Computed properties of LaTiPt2Ge2 (P-3m1)

LaTiPt2Ge2 was built from LaTiNi2Ge2 (P-3m1; itself a constructed crystal) by replacing Ni by Pt.

How was it computed?
The geometry is from r2SCAN (VASP, 500 eV cutoff) under symmetry constraints. Single-point runs followed with RPA@r2SCAN (VASP). Values from PBEsol (GPAW) and the machine-learned potential SevenNet-l3i5 follow a separate relaxation.

Computing times, on virtual CPUs of a shared Intel Xeon server
Method | k-points | One run
r2SCAN (VASP) | 10×10×5 | not given
r2SCAN (GPAW) | 10×10×5 | 2.2 min on 8 CPUs
PBEsol (GPAW) | 10×10×5 | 2.5 min on 2 CPUs
LAK (VASP) | 10×10×5 | not given
RPA@r2SCAN (VASP) | n/a | not given
SevenNet-l3i5 | n/a | under 1 s on 1 CPU
One run is the wall time to compute the 6-atom cell from scratch, at fixed geometry with those k-points, plus any analysis of its bands, orbitals and charges, which differs between methods. The RPA's time for a cell covers about twenty starts of its program, on the primitive cell and several k-meshes, which count as one run.

The RPA's numerical error is about 5 meV per atom in a crystal with a clear gap and 15 in one without, or at times three times that, so it doesn't resolve smaller differences. The density of states is a broadened average over interpolated bands, and can be 20% or more from the value at the Fermi level itself.

Where are the atoms?
The crystal is trigonal (P-3m1). Its primitive cell in extended XYZ format, in Å:
6
Lattice="-2.16 3.7412 0 -2.16 -3.7412 0 0 0 7.1184" pbc="T T T"
Ti 0 0 3.559
Pt -2.16 -1.247 2.288
Pt -2.16 1.247 4.831
Ge -2.16 -1.247 5.034
Ge -2.16 1.247 2.085
La 0 0 0

What does the calculation predict?
Formation energy (eV/atom): r2SCAN gives −1.050, PBEsol gives −0.981, RPA@r2SCAN gives −0.964, SevenNet-l3i5 gives −0.960
Volume per atom (Å³): r2SCAN gives 19.17, PBEsol gives 18.71, SevenNet-l3i5 gives 19.50
Bulk modulus (GPa): SevenNet-l3i5 gives 116
Density of states at E_F (states/eV per atom): r2SCAN gives 0.61, PBEsol gives 0.64

It has no band gap in r2SCAN. The hybrid HSE06 in the program VASP has no result, as it failed a test of convergence.

What is known of its stability?
At 0 K, SevenNet-l3i5 finds a vibration that is very soft or unstable.